Monoclinic Sb2InSe4Cl from first principles

This crystal was built from Bi2InSe4Cl (C2/m; itself a constructed crystal) by replacing Bi by Sb.

PBEsol: plane-wave DFT (VASP), gave the structure
HSE06: hybrid DFT (VASP), at the PBEsol geometry
PET-OMat-S: machine-learned potential, relaxed for itself

Computing times, on virtual CPUs of a shared AMD EPYC server
Method | k-points | One run
PBEsol (VASP) | 6×6×6 | 3.8 min on 1 CPU
r2SCAN0 (VASP) | 3×3×3 | 3.1 min on 12 CPUs
HSE06 (VASP) | 3×3×3 | 2.9 min on 12 CPUs
PET-OMat-S | n/a | under 1 s on 1 CPU
One run is the wall time to compute the 8-atom cell from scratch, at fixed geometry with those k-points, plus any analysis of its bands, orbitals and charges, which differs between methods.

Spin-orbit coupling is left out of the properties listed below, though the crystal holds Sb.

data_Sb2InSe4Cl
_symmetry_space_group_name_H-M 'C2/m'
_symmetry_Int_Tables_number 12
_cell_length_a 12.84
_cell_length_b 3.969
_cell_length_c 9.165
_cell_angle_alpha 90
_cell_angle_beta 119.03
_cell_angle_gamma 90
loop_
_atom_site_label
_atom_site_fract_x
_atom_site_fract_y
_atom_site_fract_z
Cl1 0 0.5 0.5
Se1 0.1795 0 0.3143
Se2 0.3766 0 0.0642
In1 0 0 0
Sb1 0.1969 0 0.7425

In has 6 Se at 2.68 to 2.78 Å; Sb has 2 Cl at 3.13 and 5 Se at 2.72 to 3.10 Å.

Band gap (eV): PBEsol gives 0.94, HSE06 gives 1.62
Formation energy (eV/atom): PBEsol gives −0.436, PET-OMat-S gives −0.462
Volume per atom (Å³): PBEsol gives 25.52, PET-OMat-S gives 28.32
Bulk modulus (GPa): PET-OMat-S gives 24
Harmonic-mean electron mass (m_e): PBEsol gives 0.220
Highest TO phonon at Γ (cm⁻¹): PBEsol gives 196, PET-OMat-S gives 200

In PBEsol the gap is indirect; the valence edge is mainly Se p; the conduction edge is mainly Sb p, Se p and In s. r2SCAN0 typically makes a semiconductor's gap 0.7 eV too wide. The hybrid r2SCAN0 in the program VASP disagrees on the band gap, giving 2.40 eV.

At 0 K, PBEsol finds almost no stiffness against one strain.